Relaxed surfaces of GeP3 (R-3m)

Miller indices refer to the conventional cell with roughly a = 7.0 Å, c = 9.9 Å. A slab's termination, or an adsorbate's site, needn't be the most stable one. Unless it was free, the lattice is the bulk crystal's, which may come from another functional.

A (0001) slab (6 Ge and 18 P atoms), relaxed in RPBE:
24
Lattice="7.1456 0 0 -3.5728 6.1883 0 0 0 22.3267" pbc="T T F"
Ge 0 0 7.001
P -1.723 3.131 7.231
P 1.723 3.131 7.231
P 0 6.115 7.231
P 0 2.168 8.302
P -1.695 5.104 8.302
P 1.695 5.104 8.302
Ge 3.573 2.063 8.473
Ge 0 4.126 10.448
P 1.886 1.089 10.617
P 5.259 1.089 10.617
P 3.573 4.01 10.617
P 3.573 0.115 11.71
P 1.886 3.036 11.71
P 5.259 3.036 11.71
Ge 0 0 11.878
Ge 3.573 2.063 13.854
P 0 1.958 14.025
P -1.877 5.209 14.025
P 1.877 5.209 14.025
P 1.723 0.995 15.096
P 5.422 0.995 15.096
P 3.573 4.199 15.096
Ge 0 4.126 15.325

A (0001) slab with O added as an adsorbate (6 Ge, 1 O and 18 P atoms), relaxed in RPBE with the first 16 atoms held:
25
Lattice="7.1456 0 0 -3.5728 6.1883 0 0 0 22.3267" pbc="T T F"
Ge 0 0 5.751
P -1.723 3.131 5.981
P 1.723 3.131 5.981
P 0 6.115 5.981
P 0 2.168 7.052
P -1.695 5.104 7.052
P 1.695 5.104 7.052
Ge 3.573 2.063 7.223
Ge 0 4.126 9.198
P 1.886 1.089 9.367
P 5.259 1.089 9.367
P 3.573 4.01 9.367
P 3.573 0.115 10.46
P 1.886 3.036 10.46
P 5.259 3.036 10.46
Ge 0 0 10.628
Ge 3.441 2.139 12.607
P 0.006 2.035 12.754
P -1.946 5.249 12.79
P 1.813 5.166 12.754
P 5.354 1.034 13.728
P 1.656 1.03 13.872
P 3.509 4.239 13.872
Ge -0.065 4.163 14.1
O 5.287 1.073 15.234

A (0001) slab with O added as an adsorbate (6 Ge, 1 O and 18 P atoms), relaxed in RPBE with the first 16 atoms held:
25
Lattice="7.1456 0 0 -3.5728 6.1883 0 0 0 22.3267" pbc="T T F"
Ge 0 0 5.751
P -1.723 3.131 5.981
P 1.723 3.131 5.981
P 0 6.115 5.981
P 0 2.168 7.052
P -1.695 5.104 7.052
P 1.695 5.104 7.052
Ge 3.573 2.063 7.223
Ge 0 4.126 9.198
P 1.886 1.089 9.367
P 5.259 1.089 9.367
P 3.573 4.01 9.367
P 3.573 0.115 10.46
P 1.886 3.036 10.46
P 5.259 3.036 10.46
Ge 0 0 10.628
Ge 3.461 2.103 12.604
P -1.771 5.129 12.719
P 0.049 1.836 12.765
P 1.992 5.19 12.763
P 1.75 0.918 13.804
P 3.641 4.179 13.802
Ge 0.106 4.044 14.005
P 5.87 0.713 14.223
O 4.492 1.501 14.165

A (0001) slab with CO added as an adsorbate (1 C, 6 Ge, 1 O and 18 P atoms), relaxed in RPBE with the first 16 atoms held:
26
Lattice="7.1456 0 0 -3.5728 6.1883 0 0 0 22.3267" pbc="T T F"
Ge 0 0 5.751
P -1.723 3.131 5.981
P 1.723 3.131 5.981
P 0 6.115 5.981
P 0 2.168 7.052
P -1.695 5.104 7.052
P 1.695 5.104 7.052
Ge 3.573 2.063 7.223
Ge 0 4.126 9.198
P 1.886 1.089 9.367
P 5.259 1.089 9.367
P 3.573 4.01 9.367
P 3.573 0.115 10.46
P 1.886 3.036 10.46
P 5.259 3.036 10.46
Ge 0 0 10.628
Ge 3.572 2.06 12.621
P 0 1.954 12.778
P -1.878 5.207 12.779
P 1.877 5.207 12.779
P 1.719 0.991 13.853
P 5.426 0.991 13.853
P 3.573 4.2 13.853
Ge 0 4.122 14.067
O -0.174 5.236 18.32
C 0.035 4.383 19.047

A (10-11) slab (6 Ge and 18 P atoms), relaxed in r2SCAN+rVV10:
24
Lattice="5.2472 0 0 -0.5113 5.2222 0 0 0 27.0482" pbc="T T F"
P 0.17 4.604 7.12
Ge 2.943 2.089 7.345
P 0.103 2.425 7.305
P 2.332 4.883 7.305
P 0.31 2.205 9.519
P 2.571 4.699 9.519
Ge -0.238 4.974 9.647
P 2.497 2.494 9.742
P -0.045 4.799 12.176
Ge 2.714 2.298 12.265
P -0.102 2.596 12.405
P 2.142 5.071 12.405
P 0.037 2.469 14.643
P 2.282 4.944 14.643
Ge 5.224 0.021 14.783
P 2.224 2.742 14.872
P -0.318 5.047 17.306
Ge 2.417 2.566 17.401
P 2.381 0.113 17.529
P 4.855 2.842 17.529
Ge 4.995 0.229 19.703
P -0.153 2.658 19.743
P 2.076 5.116 19.743
P 2.009 2.936 19.928

A (0001) slab (8 Ge and 24 P atoms), relaxed in r2SCAN+rVV10:
32
Lattice="7.0498 0 0 -3.5249 6.1053 0 0 0 25.2152" pbc="T T F"
Ge 0 0 6.99
P -1.71 3.083 7.152
P 1.71 3.083 7.152
P 0 6.045 7.152
P 0 2.145 8.22
P -1.667 5.033 8.22
P 1.667 5.033 8.22
Ge 3.525 2.035 8.382
Ge 0 4.07 10.271
P 1.858 1.073 10.444
P 5.192 1.073 10.444
P 3.525 3.96 10.444
P 3.525 0.098 11.531
P 1.847 3.004 11.531
P 5.203 3.004 11.531
Ge 0 0 11.634
Ge 3.525 2.035 13.581
P 0 1.937 13.684
P -1.847 5.137 13.684
P 1.847 5.137 13.684
P 1.667 0.962 14.771
P 5.383 0.962 14.771
P 3.525 4.181 14.771
Ge 0 4.07 14.945
Ge 0 0 16.834
P -1.667 3.108 16.995
P 1.667 3.108 16.995
P 0 5.996 16.995
P 0 2.095 18.063
P -1.71 5.058 18.063
P 1.71 5.058 18.063
Ge 3.525 2.035 18.225

A (10-14) slab (10 Ge and 30 P atoms), relaxed in r2SCAN+rVV10:
40
Lattice="7.0498 0 0 0 8.7883 0 0 0 24.828" pbc="T T F"
P 1.696 2.57 7.07
P 5.354 2.57 7.07
P 0 3.763 7.811
Ge 3.525 8.415 7.931
Ge 3.525 3.799 8.031
P 0 8.56 8.057
P 1.689 1.067 8.702
P 5.36 1.067 8.702
P 1.847 5.745 9.295
P 5.203 5.745 9.295
P 3.525 7.028 9.942
Ge 0 7.165 10.007
Ge 0 2.883 10.168
P 3.525 3.048 10.367
P 1.817 4.327 10.997
P 5.233 4.327 10.997
P 1.659 0.044 11.545
P 5.391 0.044 11.545
P 0 1.372 12.174
Ge 3.525 1.44 12.295
Ge 3.525 6.047 12.533
P 0 6.115 12.654
P 1.659 7.443 13.283
P 5.391 7.443 13.283
P 1.817 3.16 13.831
P 5.233 3.16 13.831
P 3.525 4.439 14.461
Ge 0 4.604 14.66
Ge 0 0.322 14.821
P 3.525 0.459 14.886
P 1.847 1.742 15.533
P 5.203 1.742 15.533
P 1.689 6.42 16.126
P 5.36 6.42 16.126
Ge 3.525 3.688 16.797
P 0 7.715 16.771
Ge 3.525 7.861 16.897
P 0 3.724 17.017
P 1.696 4.917 17.758
P 5.354 4.917 17.758

A (40-41) slab (22 Ge and 66 P atoms), relaxed in r2SCAN+rVV10:
88
Lattice="7.0498 0 0 -3.5249 13.4016 0 0 0 32.7997" pbc="T T F"
P 3.526 2.291 6.579
Ge 0.001 0.473 6.708
P 2.02 1.341 7.767
P 5.032 1.341 7.767
P 3.526 12.627 8.825
Ge 0.001 12.964 8.811
P -1.784 11.326 9.203
P 1.787 11.326 9.203
P 1.785 2.237 9.846
P 5.267 2.238 9.846
P 0.001 8.77 10.057
Ge 3.526 9.026 10.105
Ge 0.001 0.83 10.693
P 3.526 1.098 10.66
P -1.692 7.552 10.723
P 1.695 7.552 10.723
P -1.802 11.794 11.387
P 1.804 11.794 11.387
P 3.526 5.073 11.68
Ge 0.001 5.259 11.658
Ge 0.001 10.304 12.133
P 3.526 10.561 12.08
P 1.85 3.826 12.393
P 5.203 3.827 12.393
P -1.689 8.058 12.879
P 1.691 8.059 12.879
P 0.001 1.402 13.102
Ge 3.526 1.601 13.087
P 0.001 6.822 13.62
Ge 3.526 6.667 13.655
P 1.695 0.139 13.808
P 5.357 0.138 13.808
P 1.823 4.423 14.513
P 5.226 4.425 14.512
Ge 3.525 11.282 14.538
P 0 11.096 14.56
P 3.526 3.214 15.244
Ge 0 3.03 15.276
P -1.677 9.869 15.33
P 1.679 9.87 15.33
P 1.69 0.816 15.929
P 5.359 0.814 15.929
Ge 0 7.644 16.048
P 3.524 7.439 16.097
P 3.526 13 16.703
Ge 0 12.795 16.752
P 1.835 6.222 16.87
P 5.216 6.224 16.87
Ge 3.525 4.008 17.524
P -1.679 10.569 17.47
P 1.677 10.571 17.469
P -0.001 3.824 17.556
P 0 9.344 18.24
P 1.702 2.615 18.287
P 5.349 2.613 18.287
Ge 3.524 9.157 18.261
P 1.83 6.899 18.991
P 5.218 6.9 18.992
Ge -0.001 0.371 19.145
P 3.524 0.216 19.18
Ge -0.001 5.437 19.713
P 3.524 5.636 19.698
P -1.691 12.38 19.921
P 1.689 12.381 19.921
P 1.675 3.212 20.406
P 5.371 3.211 20.407
P 3.524 9.879 20.719
Ge -0.001 10.136 20.667
Ge 3.524 1.779 21.142
P -0.001 1.965 21.12
P -1.804 8.645 21.413
P 1.802 8.645 21.413
P -0.001 5.94 22.139
Ge 3.524 6.208 22.107
P -1.695 12.887 22.077
P 1.692 12.888 22.077
Ge 3.523 11.414 22.694
P -0.001 11.67 22.742
P 1.74 4.801 22.954
P 5.308 4.8 22.954
P -1.787 9.114 23.597
P 1.784 9.113 23.597
Ge -0.001 7.475 23.988
P 3.524 7.813 23.975
P 1.505 5.697 25.032
P 5.542 5.697 25.032
Ge 3.524 6.565 26.091
P -0.001 4.747 26.221

A (21-31) slab (10 Ge and 30 P atoms), relaxed in r2SCAN+rVV10:
40
Lattice="5.2472 0 0 1.5339 12.0849 0 0 0 26.2209" pbc="T T F"
P 4.902 6.808 6.898
P 2.738 6.893 7.053
P 5.104 5.011 8.126
Ge 2.215 4.849 8.402
P 2.507 7.978 8.994
P 4.519 2.209 9.204
P 2.358 2.557 9.248
Ge 5.358 8.006 9.159
P 4.892 5.82 10.237
P 4.552 0.292 10.27
P 2.71 6.229 10.346
Ge 3.229 12.02 10.444
Ge 4.922 3.554 11.349
P 2.085 3.272 11.352
P 5.298 9.337 11.407
P 3.134 9.792 11.485
P 4.312 0.963 12.392
P 2.122 1.348 12.446
P 5.309 7.485 12.613
Ge 2.48 7.133 12.699
Ge 5.835 10.868 13.522
P 3.006 10.516 13.608
P 4.659 4.568 13.775
P 2.469 4.953 13.829
P 5.181 8.208 14.735
P 3.017 8.664 14.814
Ge 1.859 2.362 14.872
P 4.696 2.644 14.869
Ge 5.086 5.981 15.777
P 5.605 11.772 15.875
P 1.889 0.096 15.984
P 2.229 5.624 15.951
P 4.423 3.359 16.973
P 2.262 3.707 17.017
Ge 2.957 9.995 17.061
P 5.808 10.023 17.227
Ge 4.566 1.067 17.819
P 1.677 0.905 18.095
P 5.577 11.108 19.168
P 3.413 11.193 19.323

A (10-10) slab (12 Ge and 36 P atoms), relaxed in r2SCAN+rVV10 with the first 20 atoms held:
48
Lattice="7.0498 0 0 0 9.9346 0 0 0 26.1107" pbc="T T F"
P 3.525 1.119 10.926
Ge 0 0.965 11.02
Ge 0 5.658 11.02
P 3.525 5.504 11.115
P 1.681 8.816 11.991
P 5.369 8.816 11.991
P 1.844 4.431 12.085
P 5.206 4.431 12.085
P 0 7.742 12.961
P 0 2.193 13.15
Ge 3.525 2.346 13.055
Ge 3.525 7.589 13.055
P 1.844 5.504 14.026
P 5.206 5.504 14.026
P 1.681 1.119 14.12
P 5.369 1.119 14.12
P 3.525 4.431 14.996
Ge 0 4.277 15.09
Ge 0 8.969 15.09
P 3.525 8.816 15.185
Ge 0 3.162 7.003
P 3.525 3.026 7.279
P 1.807 1.798 7.939
P 5.243 1.798 7.939
P 1.699 6.261 8.009
P 5.351 6.261 8.009
P 0 5.024 8.675
Ge 3.525 4.928 8.764
P 0 9.087 9.075
Ge 3.525 9.286 9.077
P 1.656 7.857 9.844
P 5.394 7.857 9.844
P 1.798 2.28 10.077
P 5.252 2.28 10.077
P 1.798 7.654 16.034
P 5.252 7.654 16.034
P 1.656 2.077 16.267
P 5.394 2.077 16.267
Ge 3.525 0.649 17.034
P 0 0.848 17.036
Ge 3.525 5.007 17.347
P 0 4.91 17.435
P 1.699 3.674 18.102
P 5.351 3.674 18.102
P 1.807 8.137 18.172
P 5.243 8.137 18.172
P 3.525 6.909 18.832
Ge 0 6.772 19.108

A (10-10) slab (12 Ge and 36 P atoms), relaxed in r2SCAN+rVV10:
48
Lattice="7.0498 0 0 0 9.9346 0 0 0 28.1458" pbc="T T F"
P 3.525 2.086 6.557
Ge 0 0.341 6.931
P 2.015 1.334 7.876
P 5.034 1.334 7.876
P 0 9.301 9.189
Ge 3.525 9.647 9.175
P 1.775 2.524 9.782
P 5.275 2.524 9.782
P 1.734 8.08 9.775
P 5.316 8.08 9.775
Ge 0 1.23 10.814
P 3.525 1.537 10.765
Ge 0 5.823 11.133
P 3.525 5.644 11.168
P 1.69 8.839 11.873
P 5.36 8.839 11.873
P 1.863 4.585 12.157
P 5.186 4.585 12.157
Ge 3.525 7.513 12.836
P 0 7.71 12.763
P 0 2.207 13.061
Ge 3.525 2.441 13.063
P 1.684 1.108 13.969
P 5.365 1.108 13.969
P 1.84 5.516 14.176
P 5.209 5.516 14.176
Ge 0 4.182 15.082
P 3.525 4.416 15.085
Ge 0 9.045 15.31
P 3.525 8.848 15.383
P 1.661 2.038 15.988
P 5.388 2.038 15.988
P 1.835 7.719 16.273
P 5.215 7.719 16.273
Ge 3.525 0.8 17.013
P 0 0.98 16.978
Ge 3.525 5.393 17.332
P 0 5.086 17.381
P 1.75 4.099 18.364
P 5.3 4.099 18.364
P 1.791 8.478 18.371
P 5.259 8.478 18.371
Ge 0 6.91 18.971
P 3.525 7.256 18.957
P 1.509 5.289 20.27
P 5.54 5.289 20.27
Ge 3.525 6.282 21.215
P 0 4.537 21.589
